Relaxed structures from a DFT study of N on O's site in InGaZnO4 (P2/m); Ga and Zn ordered in rows

They can include metastable forms, forms that only their symmetry keeps from distorting, and reference structures, such as a clean host or a free molecule. Many lattices were held, and may come from another functional. Learned potentials proposed many of the starting structures, and made any amorphous part.

A supercell with the defect (12 Ga, 12 In, 1 N, 47 O and 12 Zn atoms, net moment 1 μB), relaxed in r2SCAN:
84
Lattice="1.6403 4.7527 -8.5799 1.5974 -6.6892 -8.6074 -9.9304 5.6838 -0.0275" pbc="T T T"
O -0.123 -0.071 -16.961
O -4.987 2.806 -16.86
O -1.759 0.887 -15.019
O -6.626 3.786 -14.934
Ga -5.009 2.817 -14.731
Zn -0.055 -0.03 -14.629
O -3.363 -0.049 -12.787
O -5.016 2.818 -12.786
O -6.666 5.665 -12.778
O 1.614 -2.866 -12.653
O -1.677 2.837 -12.65
O -0.031 -0.017 -12.649
In -5.022 0.905 -11.692
In -6.671 3.764 -11.659
In -0.058 -1.933 -11.636
In -1.703 0.918 -11.642
In 1.611 0.932 -11.629
In -3.352 3.771 -11.636
O -0.08 -3.851 -10.631
O -5.027 -1.004 -10.557
O -1.736 -0.996 -10.626
O -6.677 1.857 -10.555
O -3.383 1.851 -10.643
O -5.029 4.704 -10.624
O -6.678 7.564 -10.631
O 1.606 -0.97 -10.501
O -0.039 1.882 -10.499
O -1.685 4.735 -10.5
Zn -3.362 1.864 -8.651
Zn -6.645 7.568 -8.652
Zn -0.063 -3.83 -8.65
Ga -5.028 -1.014 -8.607
Zn -1.717 -0.972 -8.645
Ga 1.594 -0.972 -8.557
Ga -6.691 1.861 -8.605
Ga -0.042 1.888 -8.555
Zn -4.998 4.705 -8.642
Ga -1.684 4.734 -8.556
Ga -3.339 7.579 -8.558
O -3.418 -1.983 -8.378
N -5.047 0.893 -8.426
O -6.726 3.741 -8.377
O -0.064 3.771 -8.353
O -0.012 -1.897 -8.26
O -8.296 0.94 -8.28
O 1.572 0.912 -8.347
O -1.647 0.965 -8.254
O -3.282 3.799 -8.256
O -4.944 6.647 -8.26
O -5.046 -0.987 -6.421
O -6.676 1.828 -6.42
O -0.06 1.874 -6.407
O -8.347 4.694 -6.436
O -1.706 4.726 -6.41
O 0.013 -3.796 -6.311
O -1.641 -0.941 -6.321
O -3.284 1.91 -6.274
O -4.931 4.756 -6.323
O -6.574 7.618 -6.309
Zn -3.348 -1.93 -6.055
Ga -0.025 -1.912 -6.115
Ga -8.299 0.916 -6.145
Ga -1.663 0.943 -6.113
Zn -6.643 3.772 -6.058
Ga -3.31 3.797 -6.113
Zn -8.288 6.632 -6.063
Ga -4.96 6.643 -6.122
Zn -4.981 0.93 -6.014
Zn -0.003 3.808 -6.025
O -0.028 -1.915 -4.17
O -1.667 0.933 -4.166
O -3.317 3.797 -4.167
O -4.965 0.937 -4.053
O -6.614 3.783 -4.076
O -8.267 6.643 -4.084
In -6.644 1.872 -3.053
In -8.29 4.727 -3.072
In -4.971 4.738 -3.054
In -1.674 -0.967 -3.04
In -3.319 1.889 -3.043
In -0.007 1.899 -3.043
O -0.025 -0.015 -2.02
O -4.976 2.835 -1.922
Zn -9.92 5.69 -0.067

A supercell with the defect (12 Ga, 12 In, 1 N, 47 O and 12 Zn atoms, net moment 1 μB), relaxed in HSE06:
84
Lattice="1.6403 4.7527 -8.5799 1.5974 -6.6892 -8.6074 -9.9304 5.6838 -0.0275" pbc="T T T"
O -0.131 -0.078 -16.966
O -4.985 2.809 -16.866
O -1.764 0.885 -15.013
O -6.618 3.793 -14.927
Ga -5.004 2.823 -14.725
Zn -0.055 -0.03 -14.624
O -3.365 -0.05 -12.781
O -5.015 2.82 -12.782
O -6.664 5.668 -12.774
O 1.613 -2.864 -12.645
O -0.031 -0.015 -12.639
O -1.679 2.84 -12.637
In -5.022 0.906 -11.695
In -6.671 3.765 -11.665
In -0.058 -1.932 -11.639
In -1.704 0.918 -11.643
In 1.611 0.933 -11.633
In -3.352 3.768 -11.624
O -3.383 1.847 -10.655
O -0.078 -3.849 -10.64
O -5.026 -1.006 -10.567
O -1.736 -0.997 -10.641
O -6.678 1.86 -10.568
O -5.033 4.702 -10.633
O -6.68 7.565 -10.642
O 1.607 -0.968 -10.512
O -0.037 1.882 -10.508
O -1.68 4.733 -10.5
Zn -0.064 -3.829 -8.655
Zn -1.717 -0.974 -8.654
Zn -3.355 1.866 -8.652
Zn -6.647 7.569 -8.658
Ga -5.031 -1.023 -8.618
Ga 1.591 -0.974 -8.57
Ga -6.699 1.863 -8.619
Ga -0.045 1.883 -8.566
Zn -4.999 4.707 -8.646
Ga -1.687 4.729 -8.559
Ga -3.342 7.577 -8.563
N -5.058 0.887 -8.461
O -3.424 -1.99 -8.387
O 1.564 0.906 -8.354
O -6.736 3.737 -8.387
O -0.071 3.763 -8.358
O -0.007 -1.893 -8.267
O -8.292 0.944 -8.288
O -1.64 0.964 -8.26
O -3.28 3.803 -8.262
O -4.941 6.651 -8.265
O -5.05 -0.982 -6.423
O -6.673 1.823 -6.422
O -0.067 1.869 -6.399
O -8.35 4.691 -6.431
O -1.713 4.721 -6.403
O 0.023 -3.789 -6.303
O -1.632 -0.937 -6.311
O -3.28 1.911 -6.276
O -4.923 4.761 -6.316
O -6.566 7.625 -6.303
Ga -0.02 -1.909 -6.108
Ga -8.291 0.921 -6.14
Ga -1.662 0.944 -6.103
Zn -6.643 3.769 -6.05
Ga -3.309 3.796 -6.103
Zn -8.288 6.632 -6.059
Ga -4.958 6.646 -6.114
Zn -3.35 -1.928 -6.045
Zn -4.981 0.929 -5.972
Zn -0.002 3.807 -6.021
O -0.029 -1.915 -4.164
O -1.673 0.935 -4.158
O -3.32 3.792 -4.159
O -6.614 3.78 -4.064
O -8.267 6.644 -4.074
O -4.963 0.937 -4.02
In -8.29 4.728 -3.074
In -4.971 4.737 -3.055
In -1.674 -0.966 -3.041
In -6.645 1.873 -3.044
In -3.317 1.889 -3.029
In -0.007 1.901 -3.047
O -0.026 -0.014 -2.033
O -4.975 2.837 -1.924
Zn 0.01 0.007 -0.048

A supercell with the defect (12 Ga, 12 In, 1 N, 47 O and 12 Zn atoms, net moment 1 μB), relaxed in PBEsol:
84
Lattice="1.6403 4.7527 -8.5799 1.5974 -6.6892 -8.6074 -9.9304 5.6838 -0.0275" pbc="T T T"
O -0.123 -0.072 -16.963
O -4.985 2.809 -16.855
O -1.756 0.885 -15.021
O -6.633 3.782 -14.939
Ga -5.015 2.811 -14.73
Zn -0.059 -0.033 -14.627
O -3.362 -0.046 -12.783
O -5.024 2.813 -12.784
O -6.674 5.659 -12.775
O 1.617 -2.87 -12.651
O -1.673 2.832 -12.651
O -0.031 -0.019 -12.648
In -5.023 0.904 -11.691
In -6.671 3.762 -11.652
In -3.353 3.776 -11.663
In -0.057 -1.934 -11.632
In -1.703 0.917 -11.638
In 1.611 0.932 -11.625
O -0.086 -3.856 -10.632
O -5.028 -0.995 -10.55
O -1.734 -0.993 -10.617
O -3.387 1.856 -10.639
O -5.018 4.71 -10.634
O -6.672 7.562 -10.632
O 1.608 -0.973 -10.5
O -6.67 1.853 -10.547
O -0.04 1.88 -10.5
O -1.696 4.74 -10.516
Zn -0.062 -3.832 -8.654
Zn -3.379 1.857 -8.658
Zn -4.992 4.708 -8.652
Zn -6.643 7.572 -8.655
Ga -5.027 -0.999 -8.602
Zn -1.716 -0.971 -8.639
Ga 1.598 -0.975 -8.556
Ga -6.675 1.854 -8.598
Ga -0.045 1.886 -8.556
Ga -1.689 4.733 -8.567
Ga -3.34 7.578 -8.569
O -3.418 -1.983 -8.379
O -6.715 3.741 -8.375
O -0.067 3.773 -8.361
O -0.012 -1.901 -8.259
O -8.292 0.943 -8.275
N -5.04 0.896 -8.331
O 1.575 0.912 -8.348
O -1.656 0.968 -8.252
O -3.285 3.794 -8.255
O -4.945 6.647 -8.262
O -5.041 -1.008 -6.395
O -6.693 1.845 -6.393
O -0.056 1.876 -6.413
O -8.346 4.695 -6.44
O -1.702 4.728 -6.412
O 0.005 -3.798 -6.312
O -1.642 -0.944 -6.327
O -3.274 1.917 -6.253
O -4.931 4.758 -6.327
O -6.579 7.612 -6.312
Zn -3.341 -1.938 -6.052
Ga -0.023 -1.914 -6.113
Ga -8.307 0.915 -6.141
Zn -4.982 0.93 -6.091
Ga -1.66 0.943 -6.112
Zn -6.641 3.783 -6.054
Ga -3.307 3.802 -6.112
Zn -8.29 6.63 -6.061
Ga -4.959 6.644 -6.122
Zn -0.008 3.806 -6.02
O -0.028 -1.914 -4.167
O -1.658 0.928 -4.164
O -3.317 3.808 -4.164
O -4.968 0.938 -4.107
O -6.614 3.796 -4.075
O -8.27 6.641 -4.083
In -6.641 1.873 -3.077
In -3.322 1.888 -3.072
In -8.291 4.728 -3.065
In -1.674 -0.967 -3.034
In -0.006 1.898 -3.034
In -4.969 4.742 -3.045
O -0.024 -0.016 -2.01
O -4.976 2.827 -1.936
Zn -9.92 5.692 -0.059

A supercell with the defect (12 Ga, 12 In, 1 N, 47 O and 12 Zn atoms, net moment 1 μB), relaxed in RPBE:
84
Lattice="1.6403 4.7527 -8.5799 1.5974 -6.6892 -8.6074 -9.9304 5.6838 -0.0275" pbc="T T T"
O -0.123 -0.072 -16.965
O -4.986 2.807 -16.861
O -1.757 0.885 -15.017
O -6.632 3.783 -14.935
Ga -5.014 2.812 -14.728
Zn -0.058 -0.032 -14.629
O -3.36 -0.047 -12.783
O -5.023 2.815 -12.785
O -6.673 5.661 -12.776
O 1.617 -2.87 -12.652
O -0.031 -0.019 -12.65
O -1.673 2.832 -12.653
In -5.023 0.904 -11.692
In -6.67 3.762 -11.652
In -3.353 3.775 -11.66
In -0.057 -1.934 -11.631
In -1.704 0.917 -11.637
In 1.611 0.932 -11.626
O -0.087 -3.857 -10.629
O -1.735 -0.994 -10.614
O -3.388 1.856 -10.635
O -5.02 4.71 -10.631
O -6.672 7.562 -10.631
O -5.029 -0.995 -10.549
O 1.607 -0.973 -10.5
O -6.67 1.852 -10.546
O -0.041 1.879 -10.5
O -1.696 4.739 -10.514
Zn -0.064 -3.832 -8.652
Zn -3.379 1.856 -8.654
Zn -4.993 4.705 -8.65
Zn -6.643 7.569 -8.654
Ga -5.028 -1 -8.603
Zn -1.719 -0.971 -8.636
Ga 1.597 -0.975 -8.559
Ga -6.677 1.854 -8.599
Ga -0.044 1.887 -8.557
Ga -1.688 4.733 -8.568
Ga -3.341 7.577 -8.57
O -3.418 -1.983 -8.383
O 1.575 0.913 -8.352
O -6.716 3.741 -8.378
O -0.064 3.774 -8.365
O -0.013 -1.899 -8.265
O -8.294 0.943 -8.281
N -5.043 0.894 -8.344
O -1.656 0.969 -8.257
O -3.284 3.793 -8.26
O -4.945 6.645 -8.267
O -5.041 -1.005 -6.394
O -6.691 1.843 -6.392
O -0.056 1.877 -6.408
O -8.346 4.696 -6.434
O -1.701 4.728 -6.408
O 0.005 -3.797 -6.31
O -1.643 -0.943 -6.323
O -3.274 1.917 -6.252
O -4.931 4.757 -6.323
O -6.578 7.612 -6.307
Zn -3.341 -1.937 -6.053
Ga -0.023 -1.913 -6.111
Ga -8.306 0.915 -6.141
Zn -4.98 0.932 -6.087
Ga -1.659 0.943 -6.11
Zn -6.64 3.783 -6.057
Ga -3.306 3.802 -6.11
Zn -8.288 6.631 -6.063
Ga -4.958 6.643 -6.119
Zn -0.005 3.807 -6.021
O -0.028 -1.914 -4.168
O -1.657 0.928 -4.165
O -3.316 3.809 -4.164
O -4.968 0.938 -4.105
O -6.613 3.796 -4.078
O -8.27 6.642 -4.086
In -6.641 1.873 -3.077
In -3.322 1.888 -3.071
In -8.291 4.728 -3.067
In -1.674 -0.967 -3.033
In -0.006 1.899 -3.033
In -4.97 4.741 -3.043
O -0.024 -0.017 -2.009
O -4.977 2.826 -1.935
Zn -9.919 5.692 -0.059
